Relaxed structures: amorphous As24Ge20S56

A learned potential made each cell by melting and quenching, and set its density. DFT then relaxed only the atoms.

A cell of the glass (As20Ge16S46), relaxed in r2SCAN-D3:
82
Lattice="13.2371 0 0 0 13.2371 0 0 0 13.2371" pbc="T T T"
S 8.864 0.142 0.086
As 10.682 4.366 0.231
Ge 7.997 2.186 0.39
As 12.092 2.299 0.54
As 5.007 0.395 1.043
S 8.92 7.591 1.085
As 11.091 8.02 1.192
S 11.693 12 1.171
S 4.5 8.467 1.337
S 0.92 9.537 1.437
Ge 0.605 11.729 1.606
As 2.078 2.456 1.688
As 5.573 10.432 1.827
S 0.086 3.546 1.916
S 3.429 4.257 1.902
Ge 8.567 12.932 2.234
S 9.784 4.523 2.305
Ge 10.963 10.255 2.342
Ge 2.845 9.233 2.603
S 6.434 0.173 2.825
As 8.311 2.923 2.795
S 8.855 10.82 2.876
S 3.808 11.183 3.09
S 9.685 1.188 3.432
S 0.989 12.849 3.534
Ge 0.085 7.6 4.261
S 2.369 8.098 4.396
S 11.985 9.965 4.407
S 12.318 4.619 4.932
Ge 0.066 11.633 5.164
S 5.649 2.162 5.718
As 12.906 2.62 5.687
S 2.891 4.615 5.666
S 6.34 5.859 5.759
S 9.728 6.865 6.144
S 8.924 3.341 6.417
Ge 4.966 4.194 6.364
As 2.117 2.625 6.476
Ge 11.725 5.912 6.65
S 13.146 7.598 6.588
S 1.603 10.807 6.565
S 12.224 12.806 6.754
Ge 8.238 5.411 6.922
As 6.483 11.973 7.468
As 8.794 13.101 7.483
Ge 6.054 1.971 7.924
As 2.929 7.905 7.908
As 12.495 2.772 8.191
Ge 0.255 11.592 8.186
As 8.494 2.159 8.312
S 8.601 9.279 8.366
S 5.104 7.894 8.519
S 1.459 3.127 8.577
S 4.941 3.798 8.578
S 11.625 4.805 8.561
S 5.248 0.091 8.787
S 7.942 5.622 9.127
As 4.015 9.732 9.21
S 12.102 10.181 9.172
S 1.772 6.787 9.484
As 7.465 10.892 9.525
S 9.015 12.563 9.676
S 1.397 12.632 9.785
Ge 8.65 7.624 9.873
S 10.647 7.188 10.796
As 0.012 9.796 11.11
Ge 2.861 7.228 11.348
S 7.025 7.881 11.374
S 3.524 9.343 11.38
As 13.152 12.281 11.526
S 0.033 2.666 11.813
S 4.463 5.749 11.845
Ge 11.134 8.95 12.112
S 9.407 10.38 12.147
S 8.952 3.631 12.235
As 2.18 2.578 12.401
S 5.878 2.016 12.937
S 1.43 6.614 12.976
Ge 2.823 4.854 13.06
As 7.789 9.144 13.065
S 5.385 11.726 13.142
S 1.601 12.645 13.084

A cell of the glass (As18Ge16S44), relaxed in r2SCAN-D3:
78
Lattice="13.0193 0 0 0 13.0193 0 0 0 13.0193" pbc="T T T"
As 7.834 5.484 0.118
S 1.307 5.568 0.126
S 0.162 2.507 0.269
Ge 12.258 4.623 0.884
Ge 5.023 8.427 0.875
S 7.262 7.71 1.079
As 10.954 12.639 1.081
S 1.776 11.46 1.163
S 10.023 1.69 1.365
S 5.461 10.529 1.471
S 0.284 8.138 1.63
S 3.799 7.008 2.013
S 9.225 11.412 1.97
S 7.902 4.675 2.222
As 11.227 8.716 2.437
Ge 3.607 11.385 2.429
Ge 1.037 9.957 2.659
S 4.225 0.446 2.843
As 0.464 4.461 3.189
As 7.458 6.674 3.182
Ge 12.324 0.795 3.651
S 4.484 4.378 3.664
S 10.825 6.997 3.819
S 12.201 10.322 3.801
As 4.943 6.592 3.906
S 2.812 10.024 4.011
S 7.661 0.894 4.105
Ge 8.756 11.951 4.093
As 6.987 10.146 4.302
S 11.987 3.156 4.357
As 12.938 6.559 4.523
Ge 5.608 0.262 4.616
S 1.157 0.618 5.048
S 7.785 4.215 5.121
S 10.702 0.014 5.329
Ge 5.577 3.741 5.462
S 8.903 10.328 5.594
S 5.476 11.288 5.561
Ge 0.339 2.388 6.053
S 4.969 1.75 6.184
As 10.069 1.892 6.536
S 12.005 5.796 6.485
S 2.001 3.745 6.559
S 8.066 7.507 6.893
Ge 7.575 5.348 7.016
S 5.354 5.183 7.173
S 2.21 7.134 7.277
As 11.984 9.919 7.532
Ge 0.885 5.392 7.581
S 11.993 1.972 7.763
As 1.358 10.449 7.832
S 8.778 0.891 8.177
S 9.149 4.556 8.371
S 5.126 9.068 8.656
Ge 7.115 8.111 8.815
As 1.658 8.348 9.139
Ge 8.274 2.744 9.322
As 12.172 8.189 9.355
As 12.697 11.438 9.361
S 6.061 2.814 9.556
S 0.429 4.897 9.712
S 8.607 9.515 9.663
As 2.198 3.572 10.18
S 3.555 5.413 10.325
S 7.08 6.512 10.421
Ge 5.635 4.78 10.588
As 6.761 12.506 10.749
Ge 5.226 9.809 10.78
S 12.439 9.802 10.938
S 4.557 11.941 10.865
S 9.392 3.014 11.242
As 7.534 10.215 11.533
S 3.981 8.358 11.946
S 10.193 12.465 11.89
Ge 8.981 1.208 12.475
S 6.853 0.622 12.719
As 2.083 3.533 12.741
S 5.93 4.433 12.797

A cell of the glass (As20Ge16S45), relaxed in r2SCAN-D3:
81
Lattice="13.1813 0 0 0 13.1813 0 0 0 13.1813" pbc="T T T"
S 11.608 4.516 0.346
Ge 12.987 9.89 0.383
As 3.169 9.215 0.467
S 8.822 12.293 0.593
S 7.441 5.64 0.845
Ge 8.114 1.213 0.857
As 9.429 6.785 1.128
S 8.785 8.944 1.342
S 12.857 7.872 1.408
S 6.025 0.979 1.653
S 1.903 0.736 1.758
S 3.755 10.948 1.814
As 3.632 3.465 1.972
As 1.235 4.233 2.039
As 11.272 0.801 2.093
S 9.58 2.36 2.105
S 4.007 5.7 2.092
S 13.034 10.947 2.367
Ge 6.126 5.964 2.617
Ge 1.885 11.866 2.599
Ge 0.269 2.039 2.659
S 5.819 8.052 3.293
Ge 7.92 8.834 3.395
S 7.607 11.004 3.848
S 6.958 4.644 4.348
S 9.073 7.543 4.725
As 6.86 1.079 4.782
S 2.149 11.936 4.796
S 0.721 1.859 4.868
S 11.153 4.399 4.975
S 0.115 7.181 5.103
As 2.563 9.747 5.214
S 10.517 11.248 5.767
Ge 7.231 6.616 5.944
S 5.512 12.788 5.868
As 6.137 3.152 6.031
As 6.818 10.972 5.977
Ge 12.383 2.924 6.139
S 3.872 3.154 6.09
S 8.619 1.181 6.237
As 0.362 9.112 6.243
Ge 12.05 5.891 6.422
As 12.344 12.326 6.512
Ge 8.82 12.203 6.859
S 8.513 5.026 7.196
S 3.255 10.145 7.338
As 11.268 1.172 7.446
S 2.623 6.638 7.377
S -0.001 4.382 7.623
S 11.092 7.364 7.823
Ge 3.821 2.444 8.23
As 1.836 8.589 8.219
S 2.993 0.425 8.532
Ge 9.203 6.437 8.669
S 7.959 8.331 8.742
S 12.671 11.594 8.663
S 5.889 2.021 8.995
S 5.709 5.59 8.962
S 9.021 11.878 9.107
Ge 3.509 5.733 9.198
As 5.802 7.859 9.214
As 5.073 13.104 9.41
As 12.446 0.479 9.517
S 2.693 3.718 9.639
As 9.98 0.442 10.185
S 9.144 5.499 10.701
S 3.137 6.993 10.999
S 11.943 7.322 11.2
As 5.3 7.384 11.671
As 9.71 7.419 11.742
S 4.687 13.05 11.662
S 7.523 2.261 12.142
S 11.334 10.41 12.122
S 4.928 9.553 12.264
S 1.597 10.203 12.312
Ge 10.516 12.499 12.327
Ge 5.456 1.643 12.771
As 0.633 4.176 12.848
S 3.9 3.242 12.898
Ge 12.756 6.341 12.977
S 11.951 0.844 13.116

A cell of the glass (As20Ge16S46), relaxed in r2SCAN-D3:
82
Lattice="13.2371 0 0 0 13.2371 0 0 0 13.2371" pbc="T T T"
S 10.916 3.157 0.122
S 2.171 7.041 0.194
Ge 12.65 4.574 0.269
S 4.255 3.916 0.454
S 12.055 10.461 0.618
S 9.056 12.102 0.61
S 6.136 1.308 0.878
S 9.062 8.298 0.871
S 12.075 6.56 1.069
Ge 5.959 5.223 1.162
Ge 4.41 13.136 1.162
Ge 2.63 5.164 1.312
S 7.895 4.141 1.48
Ge 7.291 12.857 1.72
S 0.899 3.809 1.757
S 5.604 11.38 1.858
S 2.034 10.251 2.351
Ge 13.047 10.569 2.593
S 3.063 0.693 2.735
S 5.781 8.144 2.912
S 3.196 5.952 3.318
As 5.443 5.973 3.468
S 11.608 9.189 3.646
Ge 2.189 12.064 3.678
S 8.154 0.039 3.765
S 13.223 12.467 3.764
As 7.632 8.864 4.032
As 6.955 1.89 4.401
As 10.583 2.156 4.614
S 8.612 6.912 4.64
S 8.652 3.164 5.249
S 11.777 3.852 5.534
S 3.298 11.892 5.577
S 1.221 9.132 5.688
S 10.465 12.058 5.739
As 0.506 2.761 5.768
Ge 12.28 9.232 5.766
As 6.532 9.587 6.136
As 3.882 4.595 6.347
S 5.983 1.267 6.366
As 4.71 7.858 6.352
As 1.787 5.968 6.642
Ge 9.331 7.399 6.707
As 10.866 0.822 6.754
S 11.555 7.403 6.836
S 13.116 0.845 6.892
Ge 1.892 10.821 7.142
S 11.476 10.868 7.096
S 5.465 5.998 7.363
S 8.364 9.313 7.365
S 3.211 3.103 7.913
As 1.096 3.92 7.909
As 7.313 1.907 8.14
S 8.905 5.693 8.079
S 3.791 8.941 8.179
As 8.31 12.861 8.619
Ge 2.488 7.13 8.699
As 5.898 12.521 9.37
S 5.762 1.519 9.745
S 1.609 0.888 10.069
S 0.864 7.862 10.069
S 3.518 5.823 10.202
Ge 8.863 6.51 10.172
As 12.619 0.474 10.521
S 9.136 0.353 10.598
As 7.506 8.636 10.577
S 12.473 11.44 10.604
S 9.317 10.006 10.753
S 10.913 7.023 10.931
S 8.254 4.473 11
Ge 1.706 6.267 11.406
S 6.194 11.651 11.427
S 0.367 4.476 11.481
Ge 8.393 11.821 11.701
As 2.106 1.366 12.222
As 0.472 11.323 12.516
S 3.381 12.717 12.501
S 5.935 6.666 12.736
As 13.136 0.48 12.977
Ge 9.228 4.625 12.991
Ge 10.28 6.793 13.051
As 7.096 8.587 13.051

A cell of the glass (As18Ge16S44), relaxed in r2SCAN-D3:
78
Lattice="13.0193 0 0 0 13.0193 0 0 0 13.0193" pbc="T T T"
Ge 0.563 5.681 0.041
As 7.146 11.44 0.106
S 7.863 4.433 0.416
S 11.289 5.267 0.461
As 9.162 12.719 0.565
S 2.88 2.252 0.878
S 6.77 7.682 0.895
As 5.482 0.049 0.968
Ge 0.817 3.27 1.006
As 10.257 7.095 1.132
S 3.898 9.049 1.264
S 0.478 12.34 1.622
S 6.96 1.599 1.651
Ge 3.239 6.912 1.658
S 1.111 6.834 2.06
As 2.31 0.554 2.266
Ge 8.597 4.404 2.542
S 10.16 2.804 2.791
S 9.281 6.421 3.096
As 5.03 11.974 3.177
S 4.466 5.88 3.276
As 1.292 2.478 3.418
S 7.187 11.163 3.407
Ge 6.791 1.798 3.853
S 7.025 3.996 4.115
S 4.881 0.811 4.44
S 12.533 5.095 4.533
Ge 11.27 3.25 4.685
S 12.688 1.55 4.789
S 11.606 8.367 5.043
Ge 4.192 6.818 5.21
S 4.939 9.054 5.238
Ge 7.973 11.935 5.305
S 8.233 1.087 5.393
S 8.059 8.352 5.421
S 10.125 11.419 5.488
Ge 11.452 6.341 5.996
S 2.171 7.358 5.958
Ge 9.959 9.324 6.118
S 1.982 11.176 6.09
As 9.201 5.369 6.532
Ge 3.066 9.327 6.539
S 5.509 5.717 6.615
S 10.238 3.334 6.659
S 2.766 2.241 6.98
As 6.609 9.068 6.998
S 6.786 11.287 7.113
Ge 0.65 2.918 7.862
S 12.537 6.498 7.945
S 9.886 9.266 8.341
S 0.149 9.974 8.425
As 1.933 11.356 8.408
As 4.267 5.425 8.517
S 3.613 9.71 8.635
S 9.112 5.765 8.778
S 12.805 0.969 8.999
As 3.648 2.016 8.99
Ge 10.741 7.277 8.97
S 5.33 3.518 9.058
S 5.518 6.647 9.97
S 8.71 12.202 10.002
S 2.047 3.312 10.142
Ge 12.574 9.721 10.583
As 6.593 12.327 10.807
Ge 0.827 1.533 10.856
S 11.432 7.812 11.001
As 9.195 0.964 11.309
S 6.957 1.47 11.301
As 11.537 11.812 11.345
As 3.821 7.152 11.38
S 2.273 12.901 11.409
S 1.226 9.59 12.067
S 12.494 2.08 12.492
Ge 0.703 11.756 12.527
As 5.331 8.801 12.579
As 8.292 6.517 12.693
S 3.906 5.563 13.014
S 10.407 10.868 13.013

A cell of the glass (As20Ge16S45), relaxed in r2SCAN-D3:
81
Lattice="13.1813 0 0 0 13.1813 0 0 0 13.1813" pbc="T T T"
Ge 3.507 10.241 0.08
S 4.22 5.259 0.203
As 10.591 2.177 0.474
As 13.139 4.671 0.683
Ge 8.69 4.992 0.678
As 8.953 0.34 1.019
S 13.017 6.917 1.036
As 10.598 11.66 1.262
S 4.607 8.785 1.359
S 12.471 1.573 1.519
As 2.446 1.994 1.483
Ge 5.591 0.075 1.562
S 4.654 2.221 1.717
S 7.218 6.293 1.708
S 3.422 11.917 1.651
S 9.742 3.635 2.058
As 1.985 4.353 2.09
Ge 12.618 12.674 2.53
Ge 4.191 10.206 3.032
As 12.885 4.231 3.066
As 0.217 6.667 3.26
As 9.955 10.818 3.499
As 8.015 7.199 3.649
S 11.891 9.595 3.63
As 11.125 7.484 3.74
S 2.281 9.845 4.108
S 10.798 12.802 4.075
As 5.238 13.117 4.073
S 5.844 7.597 4.16
S 5.885 10.909 4.217
S 6.397 4.116 4.315
As 8.426 4.965 4.779
S 3.15 6.355 4.816
S 7.222 0.641 4.909
As 3.094 2.726 5.16
Ge 2.633 8.312 5.702
S 1.244 1.582 5.755
Ge 6.486 2.517 5.858
S 13.167 4.882 5.956
S 10.706 7.293 5.997
Ge 2.215 4.83 6.114
Ge 5.977 7.805 6.368
S 7.817 8.989 6.759
S 4.497 2.276 6.873
Ge 12.646 6.795 6.93
S 0.769 8.618 6.863
S 4.227 8.946 7.129
As 8.161 5.304 7.25
S 7.895 3.073 7.504
S 5.981 5.905 7.502
S 13.161 12.908 7.899
As 1.439 1.436 8.031
S 2.683 5.349 8.208
S 13.094 2.871 9.012
As 7.352 9.17 8.969
S 9.537 11.965 8.974
S 12.279 6.336 9.074
S 7.571 11.428 9.157
Ge 0.811 4.887 9.296
S 9.313 8.369 9.748
As 3.1 10.849 9.839
S 12.792 10.073 9.948
Ge 0.075 12.262 10.035
S 4.787 3.788 10.398
As 1.482 9.093 10.694
S 2.123 12.662 10.775
Ge 10 12.095 11.172
S 11.844 0.201 11.334
S 1.574 5.589 11.253
S 6.382 7.029 11.311
S 4.682 10.59 11.405
Ge 8.487 7.614 11.709
Ge 3.109 4.083 11.856
Ge 5.889 4.943 11.937
S 8.282 0.001 12.089
S 2.163 2.172 12.395
S 9.987 6.134 12.419
S 7.5 3.605 12.593
As 10.465 10.088 12.566
S 1.384 9.783 12.858
S 8.366 9.4 13.064
